Relaxed structures: Pm-3n Nb3Sn(110) on Ima2 Ca2Al2O5(010)

2 cells of Nb3Sn(110) on 1 of Ca2Al2O5(010), with [001] along [001]; the film is strained by −1.5% and −3.9% in the plane and +2.9% along its normal. The learned potential PET-MAD placed the film on the substrate, for up to three pairs of terminations. DFT then relaxed up to 6 Å on each side of the interface, with the rest of the substrate held and the rest of the film rigid, and the same atoms of each slab alone.

The interface (28 Al, 28 Ca, 48 Nb, 70 O and 16 Sn atoms), relaxed in r2SCAN+rVV10:
190
Lattice="5.2142 0 0 0 14.3772 0 0 0 48" pbc="T T F"
O 1.18 7.242 7.082
O 1.181 14.325 7.084
O 0.648 10.782 7.429
O 2.862 2.013 7.828
O 2.862 5.177 7.82
Ca 5.211 5.621 7.944
Al 2.284 10.78 7.858
Ca 5.212 1.569 7.956
Al 2.467 0.213 8.248
Al 2.467 6.979 8.247
Ca 5.213 8.822 8.169
Ca 5.213 12.743 8.168
O 2.881 9.244 8.353
O 2.881 12.314 8.356
Al 2.478 3.597 8.482
O 0.705 3.598 8.83
O 3.99 0.144 9.348
O 3.99 7.039 9.35
O 1.393 0.234 9.656
O 1.393 6.954 9.656
O 3.278 3.597 10.074
Al 5.033 3.596 10.408
O 0.16 9.209 10.518
O 0.159 12.358 10.518
Ca 2.641 8.728 10.667
Ca 2.642 12.837 10.666
Al 0.059 7.196 10.843
Al 0.059 14.366 10.844
Ca 2.648 1.59 11.008
Ca 2.646 5.601 11.009
O 0.1 2.046 11.154
O 0.103 5.143 11.159
Al 5.027 10.783 11.214
O 3.263 10.783 11.559
O 3.935 7.336 12.129
O 3.934 14.229 12.128
O 1.328 7.34 12.244
O 1.328 14.226 12.245
O 0.645 10.783 12.799
Al 2.401 10.783 13.13
O 2.733 2.027 13.236
O 2.733 5.162 13.236
Ca 0.016 1.544 13.403
Ca 0.016 5.645 13.403
Al 2.657 0 13.531
Al 2.657 7.189 13.531
Ca 0.016 8.732 13.66
Ca 0.016 12.834 13.66
O 2.733 9.216 13.827
O 2.733 12.35 13.827
Al 2.401 3.594 13.933
O 0.645 3.594 14.264
O 1.347 0.146 14.866
O 3.955 0.146 14.892
O 1.347 7.043 14.866
O 3.955 7.043 14.892
O 3.252 3.594 15.494
Al 5.008 3.594 15.826
O 0.126 9.216 15.932
O 0.126 12.35 15.932
Ca 2.623 8.732 16.099
Ca 2.623 12.834 16.099
Al 0.05 0 16.227
Al 0.05 7.189 16.227
Ca 2.623 1.544 16.355
Ca 2.623 5.645 16.355
O 0.126 2.027 16.523
O 0.126 5.162 16.523
Al 5.008 10.783 16.628
O 3.252 10.783 16.96
O 1.347 7.335 17.588
O 3.955 7.335 17.562
O 1.347 14.231 17.588
O 3.955 14.231 17.562
O 0.645 10.783 18.19
Al 2.401 10.783 18.521
O 2.733 2.027 18.627
O 2.733 5.162 18.627
Ca 0.016 1.544 18.794
Ca 0.016 5.645 18.794
Al 2.657 0 18.923
Al 2.657 7.189 18.923
Ca 0.016 8.732 19.051
Ca 0.016 12.834 19.051
O 2.733 9.216 19.218
O 2.733 12.35 19.218
Al 2.401 3.594 19.324
O 0.645 3.594 19.655
O 1.346 0.155 20.247
O 1.34 7.03 20.226
O 3.95 0.162 20.313
O 3.941 7.044 20.287
O 3.252 3.584 20.889
Al 5.014 3.603 21.212
O 0.149 9.197 21.302
O 0.108 12.337 21.41
Ca 2.611 8.713 21.459
Ca 2.655 12.815 21.511
Al 0.075 0.104 21.607
Al 0.053 7.182 21.587
Ca 2.619 5.616 21.718
Ca 2.652 1.604 21.875
O 0.149 2.057 21.93
O 0.116 5.185 21.857
Al 4.997 10.73 22.048
O 3.23 10.691 22.314
O 1.353 7.318 22.899
O 1.393 14.309 22.913
O 3.98 7.32 22.973
O 3.998 14.372 23.008
O 0.625 10.696 23.65
Al 2.415 10.743 23.925
O 2.784 5.221 24.041
Ca 0.006 5.621 24.111
Al 2.607 7.112 24.194
Ca 0.037 1.598 24.277
O 2.807 12.387 24.258
Ca 0.035 12.851 24.273
Al 2.642 14.167 24.253
O 2.874 2.172 24.411
Ca 5.203 8.649 24.508
O 2.81 9.133 24.53
O 0.622 3.653 24.827
Al 2.43 3.832 25.133
O 1.337 0.063 25.482
O 1.352 7.124 25.503
Nb 2.774 1.458 26.57
Nb 2.612 8.77 26.635
Nb 5.141 3.789 26.72
Nb 0.096 10.96 26.819
Nb 1.017 6.386 27.424
Nb 1.038 13.58 27.363
Nb 3.71 6.265 27.576
Nb 3.723 13.385 27.6
Nb 2.404 3.612 28.18
Nb 5.055 1.805 28.347
Nb 5.018 9.015 28.295
Nb 2.434 10.808 28.373
Sn 2.432 0.905 29.424
Sn 2.402 8.096 29.444
Sn 5.029 4.507 29.471
Sn 5.059 11.701 29.513
Nb 5.033 0.058 30.414
Nb 2.417 5.374 30.415
Nb 5.008 7.221 30.432
Nb 2.444 12.561 30.442
Nb 1.121 2.694 31.343
Nb 3.728 2.69 31.329
Nb 3.719 9.887 31.343
Nb 1.118 9.883 31.368
Nb 2.408 0.035 32.273
Nb 5.017 5.375 32.27
Nb 2.408 7.223 32.273
Nb 5.017 12.563 32.27
Sn 5.016 0.909 33.268
Sn 2.408 4.501 33.268
Sn 5.016 8.098 33.268
Sn 2.408 11.69 33.268
Nb 2.41 1.779 34.265
Nb 5.014 3.632 34.264
Nb 2.41 8.967 34.265
Nb 5.014 10.821 34.264
Nb 1.105 6.3 35.192
Nb 3.711 6.3 35.192
Nb 1.105 13.489 35.192
Nb 3.711 13.489 35.192
Nb 5.014 1.77 36.136
Nb 2.406 3.642 36.137
Nb 5.014 8.958 36.136
Nb 2.406 10.831 36.137
Sn 2.407 0.911 37.087
Sn 5.015 4.501 37.087
Sn 2.407 8.1 37.087
Sn 5.015 11.689 37.087
Nb 2.406 5.441 38.117
Nb 5.012 7.162 38.12
Nb 2.406 12.629 38.117
Nb 5.012 14.351 38.12
Nb 1.104 2.706 38.98
Nb 3.71 2.707 38.977
Nb 1.104 9.895 38.98
Nb 3.71 9.896 38.977
Nb 2.402 0.129 39.98
Nb 5.022 5.292 39.981
Nb 2.402 7.317 39.98
Nb 5.022 12.481 39.981
Sn 5.011 0.931 40.924
Sn 2.413 4.488 40.92
Sn 5.011 8.119 40.924
Sn 2.413 11.676 40.92

The strained slab of Pm-3n Nb3Sn(110) alone (48 Nb and 16 Sn atoms), relaxed in r2SCAN+rVV10:
64
Lattice="5.2142 0 0 0 14.3772 0 0 0 28" pbc="T T F"
Nb 2.511 1.6 6.873
Nb 5.116 3.806 6.873
Nb 2.511 8.789 6.873
Nb 5.116 10.995 6.873
Nb 1.209 6.301 7.807
Nb 3.816 6.293 7.812
Nb 1.209 13.49 7.807
Nb 3.816 13.481 7.812
Nb 5.119 1.793 8.396
Nb 2.511 3.613 8.396
Nb 5.119 8.982 8.396
Nb 2.511 10.801 8.396
Sn 2.512 0.949 9.65
Sn 5.12 4.456 9.649
Sn 2.512 8.138 9.65
Sn 5.12 11.645 9.649
Nb 5.119 0.01 10.593
Nb 2.512 5.396 10.593
Nb 5.119 7.198 10.593
Nb 2.512 12.584 10.593
Nb 1.208 2.703 11.535
Nb 3.816 2.703 11.535
Nb 1.208 9.892 11.535
Nb 3.816 9.892 11.535
Nb 2.511 0.032 12.447
Nb 5.12 5.372 12.444
Nb 2.511 7.221 12.447
Nb 5.12 12.561 12.444
Sn 5.119 0.907 13.443
Sn 2.512 4.499 13.443
Sn 5.119 8.095 13.443
Sn 2.512 11.687 13.443
Nb 2.513 1.776 14.439
Nb 5.117 3.63 14.439
Nb 2.513 8.965 14.439
Nb 5.117 10.818 14.439
Nb 1.208 6.298 15.366
Nb 3.814 6.298 15.366
Nb 1.208 13.486 15.366
Nb 3.814 13.486 15.366
Nb 5.117 1.767 16.31
Nb 2.51 3.639 16.311
Nb 5.117 8.956 16.31
Nb 2.51 10.828 16.311
Sn 2.51 0.909 17.262
Sn 5.118 4.498 17.262
Sn 2.51 8.097 17.262
Sn 5.118 11.687 17.262
Nb 2.51 5.438 18.291
Nb 5.115 7.16 18.294
Nb 2.51 12.627 18.291
Nb 5.115 14.348 18.294
Nb 1.207 2.704 19.155
Nb 3.813 2.704 19.152
Nb 1.207 9.893 19.155
Nb 3.813 9.893 19.152
Nb 2.505 0.126 20.154
Nb 5.125 5.29 20.155
Nb 2.505 7.315 20.154
Nb 5.125 12.478 20.155
Sn 5.114 0.928 21.098
Sn 2.516 4.485 21.094
Sn 5.114 8.117 21.098
Sn 2.516 11.674 21.094

The interface (28 Al, 28 Ca, 48 Nb, 70 O and 16 Sn atoms), relaxed in r2SCAN+rVV10:
190
Lattice="5.2142 0 0 0 14.3772 0 0 0 48" pbc="T T F"
O 1.18 7.242 6.75
O 1.181 14.325 6.751
O 0.648 10.782 7.096
O 2.862 2.013 7.495
O 2.862 5.177 7.487
Al 2.284 10.78 7.525
Ca 5.212 1.569 7.623
Ca 5.211 5.621 7.611
Ca 5.213 8.822 7.836
Ca 5.213 12.743 7.835
Al 2.467 0.213 7.915
Al 2.467 6.979 7.914
O 2.881 9.244 8.02
O 2.881 12.314 8.023
Al 2.478 3.597 8.149
O 0.705 3.598 8.497
O 3.99 0.144 9.015
O 3.99 7.039 9.017
O 1.393 0.234 9.323
O 1.393 6.954 9.323
O 3.278 3.597 9.741
Al 5.033 3.596 10.075
O 0.16 9.209 10.185
O 0.159 12.358 10.185
Ca 2.641 8.728 10.334
Ca 2.642 12.837 10.333
Al 0.059 7.196 10.51
Al 0.059 14.366 10.511
Ca 2.648 1.59 10.675
Ca 2.646 5.601 10.676
O 0.1 2.046 10.821
O 0.103 5.143 10.826
Al 5.027 10.783 10.881
O 3.263 10.783 11.226
O 3.935 7.336 11.796
O 3.934 14.229 11.795
O 1.328 7.34 11.912
O 1.328 14.226 11.912
O 0.645 10.783 12.466
Al 2.401 10.783 12.797
O 2.733 2.027 12.903
O 2.733 5.162 12.903
Ca 0.016 1.544 13.07
Ca 0.016 5.645 13.07
Al 2.657 0 13.199
Al 2.657 7.189 13.199
Ca 0.016 8.732 13.327
Ca 0.016 12.834 13.327
O 2.733 9.216 13.494
O 2.733 12.35 13.494
Al 2.401 3.594 13.6
O 0.645 3.594 13.931
O 1.347 0.146 14.534
O 1.347 7.043 14.534
O 3.955 0.146 14.559
O 3.955 7.043 14.559
O 3.252 3.594 15.162
Al 5.008 3.594 15.493
O 0.126 9.216 15.599
O 0.126 12.35 15.599
Ca 2.623 8.732 15.766
Ca 2.623 12.834 15.766
Al 0.05 0 15.894
Al 0.05 7.189 15.894
Ca 2.623 1.544 16.022
Ca 2.623 5.645 16.022
O 0.126 2.027 16.19
O 0.126 5.162 16.19
Al 5.008 10.783 16.296
O 3.252 10.783 16.627
O 3.955 7.335 17.229
O 3.955 14.231 17.229
O 1.347 7.335 17.255
O 1.347 14.231 17.255
O 0.645 10.783 17.857
Al 2.401 10.783 18.189
O 2.733 2.027 18.294
O 2.733 5.162 18.294
Ca 0.016 1.544 18.462
Ca 0.016 5.645 18.462
Al 2.657 0 18.59
Al 2.657 7.189 18.59
Ca 0.016 8.732 18.718
Ca 0.016 12.834 18.718
O 2.733 9.216 18.885
O 2.733 12.35 18.885
Al 2.401 3.594 18.991
O 0.645 3.594 19.323
O 1.342 0.146 19.916
O 1.344 7.039 19.905
O 3.95 0.174 19.987
O 3.946 7.01 19.98
O 3.295 3.609 20.493
Al 5.017 3.643 20.901
O 0.123 9.141 20.968
Ca 2.612 8.637 21.077
O 0.109 12.283 21.153
Ca 2.645 12.831 21.172
Al 0.069 0.2 21.274
Al 0.049 7.178 21.325
Ca 2.674 1.665 21.448
Ca 2.67 5.565 21.535
O 0.178 2.083 21.583
O 0.235 5.189 21.559
Al 4.956 10.643 21.731
O 3.173 10.662 21.93
O 1.373 0.062 22.563
O 1.363 7.258 22.628
O 3.989 0.013 22.676
O 3.907 7.226 22.716
O 3.534 3.887 23.274
O 0.551 10.618 23.331
Al 2.32 10.726 23.48
Ca 0.023 5.452 23.816
O 2.564 12.434 23.775
Ca 0.08 12.835 23.752
Al 2.509 7.595 23.916
Al 2.564 14.289 23.887
Ca 0.016 1.761 23.961
O 2.873 9.322 24.358
O 3.001 1.562 24.541
Al 2.794 3.349 24.756
O 1.033 3.495 24.976
O 1.144 0.008 25.178
Ca 4.99 9.44 25.163
O 1.106 7.699 25.329
Sn 3.089 5.861 25.951
Sn 3.094 12.54 26.209
Nb 2.524 1.122 26.714
Nb 2.364 8.53 26.94
Nb 0.353 13.535 26.941
Nb 0.378 6.487 26.957
Nb 1.197 3.755 27.108
Nb 3.846 3.795 27.659
Nb 1.46 11.03 28.002
Nb 4.091 10.893 28.122
Nb 5.169 1.185 28.563
Nb 2.67 6.508 28.724
Nb 0.051 8.271 28.747
Nb 2.692 13.752 28.767
Sn 2.564 2.084 29.615
Sn 0.074 5.506 29.678
Sn 2.654 9.129 29.839
Sn 0.079 12.88 29.799
Nb 5.211 2.812 30.725
Nb 2.68 4.729 30.741
Nb 2.689 11.893 30.738
Nb 0.072 10.083 30.766
Nb 1.36 0.275 31.645
Nb 3.943 0.291 31.636
Nb 1.328 7.346 31.656
Nb 3.975 7.348 31.671
Nb 2.647 2.885 32.592
Nb 0.038 4.734 32.595
Nb 2.647 10.074 32.592
Nb 0.038 11.922 32.595
Sn 0.038 2.012 33.59
Sn 2.646 5.608 33.59
Sn 0.038 9.2 33.59
Sn 2.646 12.797 33.59
Nb 2.643 1.142 34.586
Nb 0.04 6.478 34.587
Nb 2.643 8.331 34.586
Nb 0.04 13.666 34.587
Nb 1.341 3.811 35.514
Nb 3.949 3.81 35.514
Nb 1.341 10.999 35.514
Nb 3.949 10.999 35.514
Nb 0.036 1.149 36.461
Nb 2.644 6.458 36.482
Nb 0.036 8.337 36.461
Nb 2.644 13.646 36.482
Sn 2.645 2.018 37.394
Sn 0.037 5.614 37.38
Sn 2.645 9.207 37.394
Sn 0.037 12.802 37.38
Nb 0.036 2.947 38.443
Nb 0.036 10.136 38.443
Nb 2.644 4.693 38.532
Nb 2.644 11.881 38.532
Nb 1.322 0.241 39.278
Nb 3.956 0.229 39.285
Nb 1.322 7.429 39.278
Nb 3.956 7.418 39.285
Nb 2.645 2.773 40.234
Nb 0.05 4.783 40.174
Nb 2.645 9.962 40.234
Nb 0.05 11.972 40.174
Sn 0.038 2.026 41.274
Sn 0.038 9.214 41.274

The strained slab of Pm-3n Nb3Sn(110) alone (48 Nb and 16 Sn atoms), relaxed in r2SCAN+rVV10:
64
Lattice="5.2142 0 0 0 14.3772 0 0 0 28.8" pbc="T T F"
Sn 2.673 5.52 6.699
Sn 2.673 12.708 6.699
Nb 0.066 6.209 7.721
Nb 0.066 13.397 7.721
Nb 2.673 1.118 7.786
Nb 2.673 8.306 7.786
Nb 1.366 3.775 8.695
Nb 3.977 3.778 8.697
Nb 1.366 10.964 8.695
Nb 3.977 10.966 8.697
Nb 0.065 1.062 9.413
Nb 0.065 8.25 9.413
Nb 2.672 6.476 9.517
Nb 2.672 13.665 9.517
Sn 2.672 1.958 10.579
Sn 0.065 5.586 10.58
Sn 2.672 9.146 10.579
Sn 0.065 12.774 10.58
Nb 0.065 2.839 11.527
Nb 2.672 4.679 11.548
Nb 0.065 10.028 11.527
Nb 2.672 11.867 11.548
Nb 1.363 0.181 12.469
Nb 3.981 0.181 12.47
Nb 1.363 7.369 12.469
Nb 3.981 7.37 12.47
Nb 2.673 2.853 13.399
Nb 0.064 4.701 13.402
Nb 2.673 10.041 13.399
Nb 0.064 11.89 13.402
Sn 0.064 1.979 14.397
Sn 2.672 5.576 14.397
Sn 0.064 9.168 14.397
Sn 2.672 12.764 14.397
Nb 2.67 1.11 15.393
Nb 0.066 6.445 15.393
Nb 2.67 8.298 15.393
Nb 0.066 13.634 15.393
Nb 1.367 3.778 16.321
Nb 3.975 3.778 16.321
Nb 1.367 10.966 16.321
Nb 3.975 10.966 16.321
Nb 0.062 1.116 17.268
Nb 2.67 6.425 17.289
Nb 0.062 8.305 17.268
Nb 2.67 13.614 17.289
Sn 2.671 1.986 18.201
Sn 0.064 5.581 18.187
Sn 2.671 9.174 18.201
Sn 0.064 12.77 18.187
Nb 0.062 2.915 19.25
Nb 0.062 10.104 19.25
Nb 2.67 4.66 19.339
Nb 2.67 11.849 19.339
Nb 1.348 0.208 20.085
Nb 3.983 0.196 20.091
Nb 1.348 7.397 20.085
Nb 3.983 7.385 20.091
Nb 2.671 2.741 21.041
Nb 0.076 4.75 20.981
Nb 2.671 9.929 21.041
Nb 0.076 11.939 20.981
Sn 0.064 1.993 22.081
Sn 0.064 9.181 22.081

The interface (28 Al, 28 Ca, 48 Nb, 70 O and 16 Sn atoms), relaxed in r2SCAN+rVV10:
190
Lattice="5.2142 0 0 0 14.3772 0 0 0 48" pbc="T T F"
O 1.18 7.242 7.001
O 1.181 14.325 7.003
O 0.648 10.782 7.348
O 2.862 2.013 7.746
O 2.862 5.177 7.739
Al 2.284 10.78 7.776
Ca 5.212 1.569 7.874
Ca 5.211 5.621 7.862
Ca 5.213 8.822 8.088
Ca 5.213 12.743 8.087
Al 2.467 0.213 8.166
Al 2.467 6.979 8.165
O 2.881 9.244 8.271
O 2.881 12.314 8.274
Al 2.478 3.597 8.4
O 0.705 3.598 8.748
O 3.99 0.144 9.267
O 3.99 7.039 9.268
O 1.393 0.234 9.575
O 1.393 6.954 9.574
O 3.278 3.597 9.993
Al 5.033 3.596 10.327
O 0.16 9.209 10.436
O 0.159 12.358 10.436
Ca 2.641 8.728 10.585
Ca 2.642 12.837 10.584
Al 0.059 7.196 10.761
Al 0.059 14.366 10.762
Ca 2.648 1.59 10.927
Ca 2.646 5.601 10.928
O 0.1 2.046 11.072
O 0.103 5.143 11.077
Al 5.027 10.783 11.133
O 3.263 10.783 11.478
O 3.935 7.336 12.047
O 3.934 14.229 12.047
O 1.328 7.34 12.163
O 1.328 14.226 12.163
O 0.645 10.783 12.717
Al 2.401 10.783 13.049
O 2.733 2.027 13.155
O 2.733 5.162 13.155
Ca 0.016 1.544 13.322
Ca 0.016 5.645 13.322
Al 2.657 0 13.45
Al 2.657 7.189 13.45
Ca 0.016 8.732 13.578
Ca 0.016 12.834 13.578
O 2.733 9.216 13.745
O 2.733 12.35 13.745
Al 2.401 3.594 13.851
O 0.645 3.594 14.183
O 1.347 0.146 14.785
O 3.955 0.146 14.811
O 1.347 7.043 14.785
O 3.955 7.043 14.811
O 3.252 3.594 15.413
Al 5.008 3.594 15.744
O 0.126 9.216 15.85
O 0.126 12.35 15.85
Ca 2.623 8.732 16.017
Ca 2.623 12.834 16.017
Al 0.05 0 16.146
Al 0.05 7.189 16.146
Ca 2.623 1.544 16.274
Ca 2.623 5.645 16.274
O 0.126 2.027 16.441
O 0.126 5.162 16.441
Al 5.008 10.783 16.547
O 3.252 10.783 16.878
O 1.347 7.335 17.506
O 3.955 7.335 17.48
O 1.347 14.231 17.506
O 3.955 14.231 17.48
O 0.645 10.783 18.108
Al 2.401 10.783 18.44
O 2.733 2.027 18.546
O 2.733 5.162 18.546
Ca 0.016 1.544 18.713
Ca 0.016 5.645 18.713
Al 2.657 0 18.841
Al 2.657 7.189 18.841
Ca 0.016 8.732 18.969
Ca 0.016 12.834 18.969
O 2.733 9.216 19.137
O 2.733 12.35 19.137
Al 2.401 3.594 19.242
O 0.645 3.594 19.574
O 1.335 7.03 20.148
O 1.341 0.153 20.157
O 3.939 0.154 20.239
O 3.935 7.042 20.232
O 3.255 3.589 20.808
Al 5.016 3.588 21.141
O 0.133 9.211 21.195
O 0.109 12.36 21.236
Ca 2.622 8.745 21.387
Ca 2.636 12.815 21.379
Al 0.064 0.037 21.526
Al 0.052 7.194 21.523
Ca 2.644 1.574 21.731
Ca 2.626 5.632 21.657
O 0.146 2.021 21.84
O 0.123 5.162 21.822
Al 5.012 10.769 21.896
O 3.259 10.767 22.212
O 1.358 7.33 22.794
O 1.37 14.223 22.82
O 4.012 7.353 22.956
O 3.996 14.278 22.975
O 0.676 10.767 23.445
Al 2.436 10.751 23.811
O 2.916 2.161 23.999
O 2.851 5.257 24.003
Ca 5.192 5.606 24.086
Al 2.559 7.285 24.105
Al 2.575 14.161 24.14
Ca 0.011 1.619 24.155
Ca 5.199 12.756 24.322
O 2.756 9.137 24.379
O 2.858 12.356 24.361
Ca 0.022 8.828 24.488
Al 2.442 3.688 24.698
O 0.685 3.627 24.769
O 1.245 7.078 25.393
O 1.267 14.364 25.392
Sn 3.714 0.448 26.931
Sn 0.993 11.17 26.942
Sn 0.814 3.975 26.98
Sn 3.663 7.591 26.994
Nb 1.041 6.821 27.377
Nb 1.083 14.05 27.384
Nb 3.602 11.992 27.845
Nb 3.442 4.785 27.855
Nb 2.309 2.206 28.732
Nb 2.313 9.368 28.793
Nb 4.916 9.395 28.8
Nb 4.909 2.198 28.867
Nb 3.637 13.834 29.645
Nb 0.996 4.916 29.719
Nb 3.599 6.64 29.691
Nb 1.005 12.111 29.659
Sn 1.033 0.376 30.653
Sn 3.589 3.981 30.704
Sn 0.995 7.574 30.658
Sn 3.604 11.175 30.689
Nb 3.629 1.24 31.635
Nb 0.983 3.103 31.63
Nb 3.605 8.431 31.637
Nb 0.997 10.294 31.625
Nb 2.309 5.781 32.582
Nb 4.915 5.781 32.582
Nb 2.309 12.97 32.582
Nb 4.915 12.97 32.582
Nb 1.007 1.262 33.509
Nb 3.612 3.111 33.513
Nb 1.007 8.45 33.509
Nb 3.612 10.299 33.513
Sn 3.613 0.388 34.508
Sn 1.006 3.985 34.508
Sn 3.613 7.577 34.508
Sn 1.006 11.174 34.508
Nb 3.615 4.854 35.504
Nb 1.004 6.708 35.504
Nb 3.615 12.043 35.504
Nb 1.004 13.896 35.504
Nb 2.311 2.188 36.409
Nb 4.918 2.187 36.408
Nb 2.311 9.377 36.409
Nb 4.918 9.375 36.408
Nb 1.008 4.84 37.392
Nb 3.612 6.724 37.392
Nb 1.008 12.029 37.392
Nb 3.612 13.913 37.392
Sn 1.007 0.394 38.274
Sn 3.617 3.981 38.275
Sn 1.007 7.582 38.274
Sn 3.617 11.17 38.275
Nb 3.613 1.311 39.439
Nb 1.007 3.062 39.443
Nb 3.613 8.5 39.439
Nb 1.007 10.25 39.443
Nb 2.297 5.776 40.152
Nb 4.914 5.792 40.158
Nb 2.297 12.964 40.152
Nb 4.914 12.98 40.158
Nb 1.007 1.174 41.049
Nb 3.618 3.192 41.045
Nb 1.007 8.363 41.049
Nb 3.618 10.38 41.045

The strained slab of Pm-3n Nb3Sn(110) alone (48 Nb and 16 Sn atoms), relaxed in r2SCAN+rVV10:
64
Lattice="5.2142 0 0 0 14.3772 0 0 0 28" pbc="T T F"
Sn 3.597 0.323 6.937
Sn 0.993 4.053 6.937
Sn 3.6 7.512 6.937
Sn 0.997 11.241 6.937
Nb 3.6 4.741 7.859
Nb 0.993 6.823 7.859
Nb 3.605 11.93 7.859
Nb 0.99 14.011 7.859
Nb 2.296 2.189 8.764
Nb 4.903 2.187 8.762
Nb 2.297 9.376 8.764
Nb 4.904 9.376 8.762
Nb 0.993 4.929 9.732
Nb 3.6 6.635 9.732
Nb 0.993 12.117 9.732
Nb 3.6 13.823 9.732
Sn 0.993 0.406 10.732
Sn 3.6 3.969 10.733
Sn 0.993 7.595 10.732
Sn 3.6 11.157 10.733
Nb 3.6 1.255 11.7
Nb 0.993 3.12 11.7
Nb 3.6 8.443 11.7
Nb 0.993 10.309 11.7
Nb 2.297 5.782 12.633
Nb 4.903 5.783 12.632
Nb 2.297 12.971 12.633
Nb 4.903 12.971 12.632
Nb 0.995 1.263 13.56
Nb 3.6 3.112 13.563
Nb 0.995 8.452 13.56
Nb 3.6 10.3 13.563
Sn 3.6 0.39 14.559
Sn 0.994 3.986 14.559
Sn 3.6 7.578 14.559
Sn 0.994 11.175 14.559
Nb 3.602 4.856 15.555
Nb 0.992 6.709 15.555
Nb 3.602 12.044 15.555
Nb 0.992 13.897 15.555
Nb 2.299 2.189 16.459
Nb 4.905 2.188 16.459
Nb 2.299 9.378 16.459
Nb 4.905 9.376 16.459
Nb 0.996 4.842 17.443
Nb 3.6 6.725 17.443
Nb 0.996 12.03 17.443
Nb 3.6 13.914 17.443
Sn 0.995 0.395 18.325
Sn 3.604 3.983 18.326
Sn 0.995 7.583 18.325
Sn 3.604 11.171 18.326
Nb 3.601 1.312 19.49
Nb 0.995 3.063 19.494
Nb 3.601 8.501 19.49
Nb 0.995 10.251 19.494
Nb 2.285 5.777 20.203
Nb 4.902 5.793 20.209
Nb 2.285 12.965 20.203
Nb 4.902 12.982 20.209
Nb 0.995 1.175 21.1
Nb 3.606 3.193 21.095
Nb 0.995 8.364 21.1
Nb 3.606 10.381 21.095
